Relaxed point defects in GaO (Imm2)

Each is one defect in a periodic cell, named by the atoms that it adds and removes. Nearby atoms may have rearranged, and its site needn't be the most stable one. Unless it was free, the lattice is the bulk crystal's, which may come from another functional.

One O vacancy (Ga24O23), relaxed in r2SCAN:
47
Lattice="0 8.15 4.8698 0 8.15 -4.8698 -9.2474 0 4.8698" pbc="T T T"
O 0.001 6.112 -3.145
O -1.509 10.113 -0.819
O -4.62 10.163 -0.769
O -4.624 6.116 -0.727
O -1.544 6.1 -0.726
Ga -6.163 6.947 -0.002
Ga -3.077 6.933 0.006
Ga -0.001 9.319 0.002
Ga -6.169 9.36 -0.017
Ga -3.072 9.352 -0.039
Ga 0 15.169 0.053
O -3.052 2.064 1.672
O -6.165 6.108 1.7
O -3.071 6.092 1.707
O 0.001 6.105 1.697
O -6.193 10.213 1.676
O -3.074 10.204 1.668
O -3.082 14.253 1.699
Ga -1.423 2.815 2.35
Ga -7.821 10.974 2.35
Ga -7.709 2.856 2.431
Ga -4.61 2.86 2.404
Ga -7.704 5.277 2.432
Ga -4.623 5.284 2.432
Ga -4.637 11.014 2.405
Ga -1.533 11.007 2.433
Ga -4.628 13.437 2.434
Ga -1.542 13.427 2.434
Ga -1.523 5.287 2.456
Ga -7.719 13.441 2.452
O -7.742 10.113 4.045
O -7.72 2.041 4.147
O -7.7 6.095 4.144
O -4.621 6.113 4.141
O -1.515 6.173 4.14
O -4.625 10.165 4.1
O -1.523 10.182 4.144
O -7.732 14.322 4.139
Ga -6.175 9.353 4.821
Ga -3.078 9.358 4.849
Ga -9.245 6.915 4.865
Ga -6.168 6.934 4.87
Ga -3.085 6.945 4.869
Ga -9.246 1.372 5.108
O -9.245 10.203 6.539
O -6.172 10.201 6.529
O -6.173 6.108 6.579

One O vacancy (Ga24O23, charge +2), loosely relaxed in r2SCAN:
47
Lattice="0 8.15 4.8698 0 8.15 -4.8698 -9.2474 0 4.8698" pbc="T T T"
O 0.001 6.267 -3.169
O -1.516 10.113 -0.755
O -4.633 6.086 -0.702
O -1.531 6.092 -0.706
O -4.649 10.153 -0.743
Ga -6.155 6.935 0.018
Ga -3.092 6.921 -0.016
Ga 0.001 6.921 -0.006
Ga -6.201 9.35 0
Ga -3.117 9.317 -0.008
Ga -0.001 9.316 0.069
O -3.096 2.031 1.72
O -3.089 6.114 1.707
O -6.154 6.157 1.741
O -6.151 10.178 1.719
O -3.053 10.225 1.656
O -3.092 14.304 1.74
Ga -4.665 2.859 2.436
Ga -7.677 2.963 2.403
Ga -7.721 5.373 2.413
Ga -1.553 5.38 2.424
Ga -4.579 11.005 2.433
Ga -1.57 11.109 2.403
Ga -7.693 13.529 2.425
Ga -1.525 13.521 2.412
Ga -4.633 5.291 2.452
Ga -4.613 13.438 2.452
Ga -1.756 2.97 2.587
Ga -7.489 11.12 2.586
O -7.711 2.07 4.103
O -7.734 10.11 4.113
O -4.598 10.151 4.125
O -1.536 10.217 4.104
O -1.566 6.004 4.188
O -7.713 6.095 4.165
O -4.613 6.091 4.167
O -7.678 14.15 4.19
Ga -9.245 15.021 4.787
Ga -6.153 6.923 4.858
Ga -3.09 6.935 4.889
Ga -6.131 9.32 4.863
Ga -3.047 9.351 4.872
O -6.191 10.232 6.525
O -9.246 6.133 6.606
O -6.156 6.115 6.58
O -9.246 10.033 6.765
Ga -9.246 9.159 8.823

One O vacancy (Ga24O23, charge -2), loosely relaxed in r2SCAN:
47
Lattice="0 8.15 4.8698 0 8.15 -4.8698 -9.2474 0 4.8698" pbc="T T T"
O -1.54 10.019 -0.845
O -4.655 10.213 -0.763
O -4.636 6.08 -0.706
O -1.554 6.113 -0.718
Ga -3.12 9.353 -0.061
Ga -3.097 6.927 0.026
Ga -6.177 6.989 -0.028
Ga -0.001 9.299 -0.022
Ga -6.231 9.399 -0.029
Ga -0.002 1.492 0.561
O -3.008 10.221 1.626
O -0.002 10.3 1.571
O -3.293 1.998 1.69
O -3.061 6.096 1.726
O -9.244 6.18 1.742
O -6.155 6.167 1.703
O -5.959 10.138 1.69
O -3.086 14.311 1.707
Ga -1.538 2.595 2.228
Ga -7.714 10.765 2.209
Ga -7.742 2.902 2.409
Ga -4.722 2.9 2.408
Ga -7.704 5.327 2.419
Ga -4.624 5.302 2.435
Ga -4.529 11.042 2.407
Ga -1.508 11.051 2.412
Ga -4.619 13.443 2.433
Ga -1.536 13.474 2.416
Ga -1.554 5.138 2.533
Ga -7.686 13.299 2.531
O -7.721 10.038 4.015
O -7.738 2.076 4.072
O -4.59 10.205 4.103
O -1.51 10.244 4.086
O -7.755 14.364 4.149
O -7.688 6.117 4.153
O -4.608 6.099 4.16
O -1.485 6.204 4.153
Ga -3.061 6.988 4.847
Ga -6.138 9.365 4.798
Ga -3.014 9.401 4.848
Ga -6.148 6.938 4.897
Ga -9.246 15.299 4.939
Ga -9.245 6.861 4.957
O -6.24 10.235 6.482
O -9.246 5.931 6.585
O -6.174 6.099 6.593

One O vacancy (Ga24O23, charge -1, atomic moments summing to 0.7 μB), loosely relaxed in r2SCAN:
47
Lattice="0 8.15 4.8698 0 8.15 -4.8698 -9.2474 0 4.8698" pbc="T T T"
O -1.525 10.061 -0.855
O -4.636 10.181 -0.784
O -4.628 6.087 -0.704
O -1.548 6.099 -0.708
Ga -3.093 9.352 -0.064
Ga -3.086 6.927 0.025
Ga -6.17 6.963 -0.009
Ga 0 9.312 -0.027
Ga -6.192 9.374 -0.039
Ga 0 15.248 0.079
Ga -0.001 1.472 0.417
O -3.034 10.211 1.636
O 0.001 10.256 1.605
O -3.187 2.046 1.658
O -9.244 6.146 1.748
O -6.161 6.144 1.713
O -3.064 6.1 1.731
O -6.061 10.186 1.662
O -3.082 14.286 1.714
Ga -1.49 2.716 2.267
Ga -7.757 10.88 2.257
Ga -7.73 2.875 2.422
Ga -4.675 2.884 2.392
Ga -7.703 5.3 2.438
Ga -4.624 5.293 2.44
Ga -4.575 11.028 2.394
Ga -1.517 11.022 2.422
Ga -4.623 13.44 2.439
Ga -1.537 13.448 2.437
Ga -1.535 5.212 2.506
Ga -7.704 13.369 2.506
O -7.731 10.07 4.007
O -7.735 2.046 4.109
O -4.612 10.175 4.087
O -1.512 10.197 4.112
O -7.693 6.102 4.162
O -4.615 6.096 4.163
O -1.496 6.187 4.159
O -7.748 14.343 4.159
Ga -6.163 9.357 4.801
Ga -3.055 9.374 4.834
Ga -9.245 6.888 4.921
Ga -6.156 6.934 4.894
Ga -3.073 6.961 4.865
O -6.214 10.22 6.496
O -9.245 6.021 6.589
O -6.176 6.109 6.601

One O vacancy (Ga24O23, charge +1, atomic moments summing to 0.6 μB), loosely relaxed in r2SCAN:
47
Lattice="0 8.15 4.8698 0 8.15 -4.8698 -9.2474 0 4.8698" pbc="T T T"
O 0 6.277 -3.189
Ga -1.434 10.968 -2.404
O -4.621 6.107 -0.705
O -1.53 6.108 -0.717
O -1.498 10.137 -0.696
O -4.636 10.171 -0.74
Ga 0.001 15.025 -0.117
Ga -6.157 6.94 0.004
Ga -3.08 6.934 0.009
Ga -6.194 9.374 0.007
Ga -3.1 9.357 0.003
Ga -0.001 9.301 0.104
O -3.016 2.056 1.715
O -3.068 6.101 1.716
O -6.143 6.165 1.734
O -6.23 10.203 1.717
O -3.1 10.248 1.679
O -3.103 14.312 1.732
Ga -4.58 2.877 2.438
Ga -7.653 2.977 2.39
Ga -1.557 5.26 2.442
Ga -7.72 5.39 2.399
Ga -4.666 11.026 2.437
Ga -1.594 11.125 2.389
Ga -7.687 13.41 2.444
Ga -1.527 13.539 2.401
Ga -4.622 5.291 2.451
Ga -7.809 10.97 2.467
Ga -4.624 13.441 2.451
O -7.697 2.089 4.089
O -4.61 10.17 4.128
O -1.547 10.237 4.088
O -1.572 6.01 4.182
O -7.714 6.107 4.154
O -4.625 6.11 4.163
O -7.751 10.133 4.171
O -7.674 14.158 4.185
Ga -9.246 6.893 4.919
Ga -6.166 6.934 4.879
Ga -3.089 6.94 4.874
Ga -6.148 9.358 4.871
Ga -3.052 9.375 4.877
O -6.146 10.254 6.545
O -9.246 6.079 6.631
O -6.177 6.107 6.59
O -9.246 10.058 6.786
Ga -9.245 9.194 8.853

One interstitial Ga atom (Ga25O24, charge +3), loosely relaxed in r2SCAN:
49
Lattice="0 8.15 4.8698 0 8.15 -4.8698 -9.2474 0 4.8698" pbc="T T T"
Ga -1.493 5.456 -2.427
Ga -1.505 10.837 -2.386
O -4.638 5.998 -0.728
O -1.528 6.239 -0.727
O -1.539 10.105 -0.661
O -4.652 10.311 -0.645
Ga -6.169 6.929 -0.187
Ga -6.184 9.349 -0.155
Ga -3.138 6.932 0.007
Ga -3.142 9.36 0.055
Ga -0.099 6.983 0.211
Ga -0.101 9.341 0.254
O -3.043 6.071 1.701
O -6.262 6.525 1.742
O -9.124 6.552 1.747
O -3.112 14.232 1.703
O -3.126 2.03 1.777
O -9.128 9.725 1.808
O -6.316 9.691 1.811
O -3.042 10.167 1.78
Ga -1.564 5.137 2.436
Ga -7.702 5.413 2.386
Ga -4.662 5.451 2.446
Ga -7.71 10.901 2.427
Ga -4.59 13.289 2.424
Ga -7.709 3.03 2.54
Ga -4.595 3.001 2.497
Ga -4.665 10.831 2.48
Ga -1.574 11.15 2.484
Ga -7.702 13.278 2.472
Ga -7.705 8.189 2.635
O -7.696 6.704 3.929
O -7.712 9.671 4.008
O -1.515 6.007 4.15
O -4.621 6.241 4.144
O -7.707 2.225 4.234
O -4.636 10.106 4.206
O -1.522 10.326 4.218
O -7.703 14.094 4.163
Ga -9.241 1.217 4.72
Ga -9.231 15.091 4.681
Ga -3.016 6.944 4.878
Ga -3.028 9.371 4.922
Ga -6.052 6.985 5.08
Ga -6.074 9.345 5.127
O -9.214 5.865 6.546
O -6.189 5.866 6.545
O -9.215 10.392 6.64
O -6.2 10.397 6.641

One interstitial Ga atom (Ga25O24, charge -1), loosely relaxed in r2SCAN:
49
Lattice="0 8.15 4.8698 0 8.15 -4.8698 -9.2474 0 4.8698" pbc="T T T"
O -0.007 10.247 -3.039
O -4.584 6.059 -0.76
O -1.538 6.147 -0.755
O -4.651 10.216 -0.594
O -1.537 10.25 -0.637
Ga -0.059 15.062 -0.053
Ga -6.128 6.922 -0.039
Ga -3.09 6.964 -0.033
Ga -6.212 9.322 0.128
Ga -3.076 9.38 0.067
O -9.234 6.037 1.68
O -6.196 6.016 1.67
O -3.111 6.121 1.668
O -0.037 6.205 1.701
O -3.061 14.261 1.684
O -3.089 1.99 1.83
O -0.015 10.113 1.793
O -6.14 10.238 1.828
O -3.067 10.156 1.808
Ga -7.623 8.143 2.345
Ga -4.618 5.268 2.434
Ga -1.561 5.306 2.388
Ga -1.552 13.406 2.439
Ga -4.641 13.479 2.361
Ga -7.712 2.785 2.487
Ga -4.629 2.842 2.546
Ga -1.569 2.905 2.5
Ga -7.721 5.162 2.471
Ga -7.697 11.147 2.483
Ga -4.584 11.069 2.492
Ga -1.523 10.973 2.553
O -1.605 6.006 4.142
O -4.641 6.153 4.104
O -7.705 14.323 4.101
O -7.705 2.036 4.208
O -7.687 10.323 4.222
O -4.594 10.281 4.224
O -7.743 5.764 4.304
O -1.504 10.199 4.282
Ga -6.253 6.971 4.71
Ga -9.194 6.929 4.791
Ga -3.091 6.953 4.849
Ga -9.218 9.388 4.903
Ga -6.135 9.392 4.93
Ga -9.181 1.149 5.018
Ga -3.084 9.371 4.951
O -6.153 6.22 6.515
O -6.144 10.151 6.677
Ga -7.701 5.404 7.232

One interstitial Ga atom (Ga25O24, atomic moments summing to 0.5 μB), loosely relaxed in r2SCAN:
49
Lattice="0 8.15 4.8698 0 8.15 -4.8698 -9.2474 0 4.8698" pbc="T T T"
O -4.607 6.065 -0.728
O -1.537 6.113 -0.74
O -4.631 10.208 -0.711
O -1.538 10.195 -0.735
Ga -6.142 6.938 -0.028
Ga -3.084 6.945 -0.022
Ga -6.173 9.346 0.01
Ga -3.083 9.364 -0.008
Ga -0.035 15.081 -0.027
O -3.087 2.016 1.719
O -9.231 6.065 1.698
O -6.194 6.063 1.694
O -3.1 6.132 1.694
O -0.029 6.178 1.704
O -0.016 10.135 1.704
O -9.242 10.245 1.719
O -6.173 10.245 1.714
O -3.08 10.181 1.709
O -3.075 14.263 1.699
Ga -7.667 8.162 2.32
Ga -7.71 2.78 2.416
Ga -4.628 2.849 2.436
Ga -1.564 2.888 2.429
Ga -7.713 5.163 2.437
Ga -4.619 5.27 2.423
Ga -1.558 5.3 2.408
Ga -4.605 11.038 2.43
Ga -1.535 10.995 2.444
Ga -7.708 11.144 2.423
Ga -4.629 13.449 2.407
Ga -1.551 13.415 2.43
O -7.711 1.994 4.125
O -4.636 6.11 4.123
O -4.624 10.192 4.129
O -7.709 14.312 4.12
O -7.715 5.907 4.214
O -1.57 6.046 4.151
O -1.538 10.2 4.164
O -7.703 10.304 4.152
Ga -9.223 6.924 4.823
Ga -6.196 6.933 4.807
Ga -9.232 9.369 4.837
Ga -6.172 9.363 4.844
Ga -9.241 1.183 4.892
Ga -3.092 6.935 4.856
Ga -3.086 9.355 4.867
O -6.15 6.175 6.561
O -6.152 10.149 6.574
Ga -7.711 5.385 7.269

One interstitial Ga atom (Ga25O24, charge +2, atomic moments summing to 0.8 μB), loosely relaxed in r2SCAN:
49
Lattice="0 8.15 4.8698 0 8.15 -4.8698 -9.2474 0 4.8698" pbc="T T T"
Ga -1.537 10.932 -2.386
O -4.63 6.064 -0.742
O -1.541 6.171 -0.734
O -1.546 10.174 -0.657
O -4.632 10.27 -0.659
Ga -6.152 6.937 -0.084
Ga -0.008 15.086 -0.081
Ga -0.005 1.22 -0.045
Ga -3.115 6.938 -0.004
Ga -6.159 9.369 -0.047
Ga -0.092 6.973 0.129
Ga -3.115 9.364 0.051
Ga -0.086 9.353 0.179
O -3.058 6.092 1.695
O -9.228 6.238 1.72
O -6.183 6.244 1.72
O -3.104 14.232 1.694
O -3.106 2.005 1.78
O -9.212 9.999 1.799
O -6.198 9.993 1.801
O -3.059 10.152 1.782
Ga -1.561 5.205 2.43
Ga -7.704 5.321 2.407
Ga -4.623 5.351 2.441
Ga -7.705 10.997 2.45
Ga -4.603 13.349 2.43
Ga -1.539 13.49 2.438
Ga -7.707 2.942 2.545
Ga -4.597 2.931 2.489
Ga -4.627 10.928 2.489
Ga -1.566 11.079 2.487
Ga -7.706 13.376 2.484
Ga -7.704 8.194 2.596
O -7.704 6.584 3.94
O -7.705 9.784 4.016
O -1.53 6.065 4.129
O -4.623 6.178 4.139
O -7.705 2.14 4.236
O -4.62 10.17 4.216
O -1.531 10.269 4.21
O -7.704 14.207 4.159
Ga -3.046 6.937 4.87
Ga -3.046 9.363 4.921
Ga -6.073 6.976 5.004
Ga -6.08 9.353 5.056
O -9.223 5.953 6.544
O -6.188 5.951 6.545
O -9.219 10.302 6.641
O -6.192 10.307 6.644

One interstitial Ga atom (Ga49O48, charge +1), loosely relaxed in r2SCAN:
97
Lattice="9.2474 -8.15 0 -9.2474 -8.15 0 0 -8.15 -9.7396" pbc="T T T"
O 0.026 -22.391 -8.044
O -3.092 -18.336 -8.04
O -0.01 -18.296 -8.039
O 3.094 -18.295 -8.039
O -3.091 -14.268 -8.038
O -0.011 -14.311 -8.039
O 3.095 -14.312 -8.039
O 6.174 -14.269 -8.038
O -6.19 -14.238 -8.045
O -3.072 -10.185 -8.04
O 0.031 -10.213 -8.046
O 3.053 -10.216 -8.046
Ga -1.541 -19.149 -7.319
Ga 1.542 -19.081 -7.32
Ga -1.54 -13.455 -7.319
Ga 1.542 -13.531 -7.319
Ga 4.623 -13.455 -7.319
Ga -4.622 -13.425 -7.317
Ga 7.705 -13.426 -7.316
Ga -7.705 -13.313 -7.328
Ga 1.542 -11.151 -7.329
Ga -4.623 -10.998 -7.319
Ga -1.541 -11.026 -7.317
Ga 4.624 -11.027 -7.317
Ga 1.527 -8.17 -7.272
O -1.543 -18.343 -5.602
O 1.542 -18.319 -5.594
O -4.63 -14.267 -5.612
O -1.542 -14.264 -5.603
O 1.542 -14.291 -5.595
O 4.625 -14.264 -5.603
O -4.621 -10.193 -5.602
O -1.533 -10.185 -5.61
O 1.541 -10.209 -5.636
O 4.617 -10.186 -5.61
O -1.535 -6.119 -5.611
O 1.541 -6.083 -5.626
Ga -3.083 -17.508 -4.886
Ga -0.009 -17.504 -4.872
Ga 3.093 -17.505 -4.872
Ga -3.083 -15.095 -4.887
Ga -0.01 -15.104 -4.871
Ga 3.093 -15.104 -4.87
Ga -3.081 -9.358 -4.886
Ga -0.005 -9.379 -4.857
Ga 3.089 -9.379 -4.858
Ga -3.082 -6.946 -4.886
Ga -0.004 -6.921 -4.859
Ga 3.087 -6.921 -4.86
O -0.002 -18.338 -3.17
O -3.083 -14.274 -3.174
O -0.002 -14.27 -3.168
O 3.086 -14.271 -3.167
O -6.161 -10.188 -3.17
O -3.08 -10.182 -3.174
O 0.004 -10.186 -3.159
O 3.08 -10.186 -3.159
O 6.163 -10.182 -3.175
O -3.08 -6.124 -3.173
O 0.003 -6.121 -3.157
O 3.081 -6.121 -3.157
Ga -1.545 -13.437 -2.458
Ga 1.542 -13.441 -2.461
Ga 4.628 -13.437 -2.457
Ga -7.706 -11.018 -2.464
Ga -4.619 -11.019 -2.458
Ga 7.702 -11.02 -2.459
Ga -4.614 -13.438 -2.442
Ga -1.549 -11.018 -2.442
Ga 1.542 -11.022 -2.426
Ga 4.633 -11.019 -2.443
Ga -1.549 -5.288 -2.442
Ga 1.542 -5.285 -2.427
O 1.541 -14.277 -0.752
O 1.541 -2.033 -0.753
O -1.544 -14.258 -0.74
O -4.621 -10.198 -0.739
O -1.544 -10.198 -0.731
O 1.542 -10.204 -0.72
O 4.628 -10.197 -0.732
O -4.62 -6.109 -0.74
O -1.544 -6.108 -0.732
O 1.542 -6.1 -0.719
O 4.628 -6.109 -0.733
O -1.544 -2.049 -0.74
Ga -0.007 -15.08 -0.037
Ga -6.159 -9.374 -0.039
Ga -3.082 -9.36 -0.014
Ga -0.004 -9.354 -0.029
Ga 3.087 -9.354 -0.029
Ga 6.166 -9.36 -0.014
Ga -0.004 -6.951 -0.03
Ga 3.087 -6.951 -0.03
Ga -6.157 -6.93 -0.036
Ga -3.082 -6.945 -0.013
Ga 6.166 -6.945 -0.013
Ga -0.006 -1.224 -0.042

One interstitial O atom (Ga24O25, charge -2), loosely relaxed in r2SCAN:
49
Lattice="0 8.15 4.8698 0 8.15 -4.8698 -9.2474 0 4.8698" pbc="T T T"
O -0.015 6.174 -2.866
Ga -1.544 5.295 -2.183
O -4.62 9.851 -1.093
O -1.534 9.873 -1.121
O -4.572 5.89 -0.371
O -1.538 5.98 -0.401
O -1.595 14.043 -0.371
Ga -3.095 9.286 -0.178
Ga -0.004 9.3 -0.139
Ga -6.254 9.266 0.009
Ga -6.142 6.877 0.209
Ga -3.085 6.898 0.248
Ga -0.026 15.03 0.211
Ga 0 6.877 0.286
O -0.205 2.624 1.165
O -5.965 10.774 1.162
O -3.137 2.302 1.331
O -7.707 8.991 1.336
O -3.032 10.451 1.334
O -0.015 10.48 1.353
O 0.001 6.146 2.036
O -6.154 6.175 2.004
O -3.099 6.26 2.042
O -3.071 14.411 2.042
Ga -7.708 10.747 2.106
Ga -4.639 2.889 2.329
Ga -1.626 2.962 2.272
Ga -1.531 11.039 2.331
Ga -4.545 11.111 2.271
Ga -7.708 5.304 2.664
Ga -4.627 5.294 2.687
Ga -1.577 5.308 2.707
Ga -7.711 13.262 2.702
Ga -4.595 13.458 2.704
O -7.709 1.688 3.718
O -4.634 9.872 3.747
O -1.548 9.85 3.777
O -7.708 9.993 3.918
O -7.71 5.996 4.45
O -4.631 5.977 4.471
O -7.709 14.08 4.464
Ga -6.164 9.297 4.728
Ga -3.074 9.285 4.69
Ga -9.162 1.117 4.88
Ga -3.084 6.897 5.118
Ga -6.17 6.875 5.154
O -6.154 10.475 6.222
O -6.173 6.144 6.905
Ga -7.707 11.044 7.168

One interstitial O atom (Ga24O25), loosely relaxed in r2SCAN:
49
Lattice="0 8.15 4.8698 0 8.15 -4.8698 -9.2474 0 4.8698" pbc="T T T"
O -0.008 6.045 -3.165
O -0.011 10.241 -3.149
O -1.569 6.099 -0.737
O -4.657 6.187 -0.717
O -4.661 10.115 -0.715
O -1.573 10.214 -0.731
Ga -0.04 1.203 0.048
Ga -3.08 6.948 0.009
Ga -3.082 9.356 0.014
Ga -0.038 15.094 0.04
Ga -6.187 6.944 0.115
Ga -6.188 9.356 0.12
O -3.079 1.962 1.716
O -6.196 5.951 1.725
O -3.123 6.087 1.696
O -0.044 6.247 1.697
O -0.048 10.057 1.709
O -3.122 10.209 1.709
O -6.197 10.346 1.732
O -3.076 14.336 1.703
Ga -4.637 2.754 2.442
Ga -1.58 2.887 2.431
Ga -7.766 5.12 2.396
Ga -4.609 5.158 2.387
Ga -1.541 5.325 2.412
Ga -1.543 10.979 2.424
Ga -4.61 11.141 2.39
Ga -7.769 11.177 2.397
Ga -1.579 13.415 2.429
Ga -4.633 13.548 2.439
O -1.56 6.135 4.133
O -6.49 8.149 4.1
O -1.562 10.167 4.142
O -7.718 14.357 4.145
O -7.721 1.941 4.151
O -7.832 5.743 4.197
O -4.569 5.872 4.158
O -4.572 10.429 4.162
O -7.834 10.558 4.198
Ga -6.212 6.525 4.729
Ga -6.215 9.773 4.729
Ga -9.222 6.928 4.773
Ga -3.135 6.93 4.823
Ga -9.226 9.38 4.78
Ga -3.139 9.372 4.83
O -6.175 6.23 6.564
O -6.177 10.065 6.565
Ga -7.749 5.427 7.294
Ga -7.748 10.871 7.301

One interstitial O atom (Ga24O25, charge -1, atomic moments summing to 0.6 μB), loosely relaxed in r2SCAN:
49
Lattice="0 8.15 4.8698 0 8.15 -4.8698 -9.2474 0 4.8698" pbc="T T T"
O -0.638 9.342 -3.214
Ga -1.438 10.967 -2.413
O -4.59 6.243 -0.853
O -1.5 6.238 -0.844
O -4.63 10.308 -0.59
O -1.514 10.303 -0.61
Ga -0.038 1.072 -0.21
Ga -6.153 6.983 -0.084
Ga -3.05 7.026 -0.091
Ga -6.179 9.424 0.111
Ga -3.063 9.444 0.055
O -9.221 6.034 1.549
O -6.145 6.084 1.591
O -3.076 6.109 1.563
O -3.057 14.234 1.594
O -3.119 2.069 1.814
O -6.137 10.164 1.849
O -3.08 10.188 1.8
Ga -1.551 5.235 2.314
Ga -7.619 13.352 2.317
Ga -7.682 5.307 2.372
Ga -4.597 5.323 2.368
Ga -4.61 13.462 2.364
Ga -1.514 13.465 2.367
Ga -7.706 2.884 2.512
Ga -4.615 2.923 2.541
O -8.667 9.112 2.468
Ga -4.625 11.056 2.509
Ga -1.536 11.054 2.467
Ga -7.794 10.914 2.562
O -1.56 6.092 4.022
O -7.676 6.22 4.034
O -4.6 6.27 4.006
O -7.629 14.236 4.019
O -1.552 10.259 4.186
O -7.749 2.132 4.291
O -4.598 10.311 4.261
O -7.621 10.445 4.438
Ga -9.209 14.989 4.694
Ga -9.207 6.998 4.846
Ga -6.141 7.04 4.783
Ga -3.042 6.988 4.796
Ga -9.184 9.42 4.87
Ga -3.073 9.428 4.969
Ga -6.129 9.456 4.988
O -6.113 6.132 6.436
O -9.21 6.009 6.472
O -9.242 10.154 6.702
O -6.14 10.147 6.768

Ga in place of one O atom (Ga25O23, charge -3), loosely relaxed in r2SCAN:
48
Lattice="0 8.15 4.8698 0 8.15 -4.8698 -9.2474 0 4.8698" pbc="T T T"
Ga -0.093 8.85 -2.633
Ga -1.45 10.813 -2.352
O -1.518 6.186 -0.852
O -4.601 6.269 -0.881
O -4.665 10.33 -0.565
O -1.648 10.5 -0.374
Ga -6.195 7.006 -0.141
Ga -3.044 7.027 -0.105
Ga -0.004 9.465 -0.077
Ga -0.002 7.01 0.042
Ga -6.234 9.439 0.098
Ga -3.113 9.452 0.102
O -9.238 6.066 1.415
O -3.096 6.089 1.541
O -6.154 6.143 1.564
O -3.097 14.25 1.569
O -3.212 2.037 1.867
O -6.039 10.096 1.86
O -3.102 10.105 1.888
Ga -1.598 5.122 2.326
Ga -7.729 5.37 2.292
Ga -7.653 13.203 2.302
Ga -1.504 13.502 2.282
Ga -7.717 2.924 2.431
Ga -4.631 5.355 2.358
Ga -1.534 11.055 2.4
Ga -4.614 13.446 2.359
Ga -7.824 10.721 2.47
Ga -4.663 2.937 2.563
Ga -4.605 11.022 2.57
O -1.621 6.074 3.998
O -7.722 6.212 4.019
O -4.631 6.31 3.992
O -7.606 14.151 3.987
O -7.696 2.221 4.194
O -1.537 10.366 4.17
O -4.577 10.289 4.314
O -7.596 10.455 4.443
Ga -9.219 15.111 4.418
Ga -9.243 1.205 4.797
Ga -6.195 7.023 4.796
Ga -3.044 7.034 4.771
Ga -6.137 9.441 4.994
Ga -2.978 9.456 5.014
O -6.143 6.028 6.405
O -9.239 5.913 6.489
O -9.235 10.175 6.653
O -6.155 10.143 6.757

Ga in place of one O atom (Ga25O23, charge -1), loosely relaxed in r2SCAN:
48
Lattice="0 8.15 4.8698 0 8.15 -4.8698 -9.2474 0 4.8698" pbc="T T T"
Ga -1.516 10.655 -2.497
O -4.619 6.224 -0.812
O -1.538 6.217 -0.799
O -4.618 10.261 -0.68
O -1.567 10.258 -0.59
Ga -6.178 7.031 -0.083
Ga -0.011 15.235 -0.137
Ga -3.078 6.975 0.006
Ga -6.179 9.431 0.022
Ga 0 6.943 0.071
Ga -3.106 9.405 0.079
Ga -0.008 9.382 0.085
O -0.006 5.904 1.635
O -3.056 5.992 1.619
O -9.243 6.138 1.577
O -6.157 6.143 1.603
O -3.083 14.332 1.596
O -3.239 1.969 1.741
O -5.992 10.181 1.747
O -3.052 10.216 1.79
O -0.002 10.243 1.771
Ga -9.145 8.482 2.297
Ga -7.713 10.791 2.314
Ga -7.704 2.94 2.421
Ga -1.541 5.078 2.42
Ga -4.638 5.298 2.373
Ga -7.698 5.351 2.364
Ga -1.53 11.114 2.434
Ga -7.683 13.317 2.405
Ga -4.611 13.513 2.369
Ga -1.552 13.529 2.364
Ga -4.671 2.889 2.464
Ga -4.571 11.106 2.481
O -4.63 6.202 4.045
O -1.524 6.21 4.013
O -7.723 14.398 4.011
O -7.671 2.204 4.149
O -7.717 6.182 4.076
O -7.729 10.292 4.215
O -4.632 10.303 4.194
O -1.561 10.388 4.175
Ga -3.069 7.024 4.747
Ga -6.173 6.996 4.819
Ga -6.172 9.425 4.87
Ga -3.072 9.434 4.855
Ga -9.241 1.606 5.105
O -6.179 6.086 6.483
O -6.205 10.186 6.609

Ga in place of one O atom (Ga25O23, charge +1), loosely relaxed in r2SCAN:
48
Lattice="0 8.15 4.8698 0 8.15 -4.8698 -9.2474 0 4.8698" pbc="T T T"
Ga -1.596 8.1 -2.431
O -1.508 6.164 -0.769
O -4.596 10.206 -0.809
O -1.49 10.26 -0.809
O -4.585 6.149 -0.714
Ga -3.057 9.434 -0.056
Ga -6.129 6.99 0.002
Ga -3.059 6.976 0.017
Ga -6.136 9.405 -0.041
O -6.152 10.286 1.637
O -3.016 2.131 1.651
O -9.235 6.14 1.733
O -6.134 6.183 1.718
O -3.041 6.179 1.717
O -3.057 10.231 1.658
O -3.006 14.307 1.719
Ga -1.376 2.942 2.311
Ga -7.762 11.05 2.322
Ga -7.672 2.911 2.422
Ga -4.592 2.927 2.376
Ga -7.658 5.326 2.45
Ga -4.596 5.335 2.424
Ga -1.486 5.365 2.432
Ga -1.5 10.962 2.429
Ga -4.608 11.076 2.38
Ga -1.496 13.349 2.429
Ga -7.668 13.501 2.427
Ga -4.594 13.489 2.441
O -7.711 10.156 3.997
O -7.694 2.072 4.126
O -1.481 6.187 4.135
O -4.6 10.221 4.072
O -1.491 10.167 4.131
O -7.666 6.144 4.161
O -4.59 6.128 4.154
O -7.672 14.302 4.15
Ga -3.054 6.96 4.83
Ga -9.215 9.406 4.844
Ga -6.15 9.409 4.799
Ga -3.077 9.409 4.821
Ga -9.198 6.973 4.874
Ga -6.125 6.991 4.868
Ga -9.187 15.151 4.879
Ga -9.203 1.374 5.074
O -9.198 10.239 6.524
O -6.145 10.28 6.491
O -9.204 6.199 6.578
O -6.122 6.19 6.59
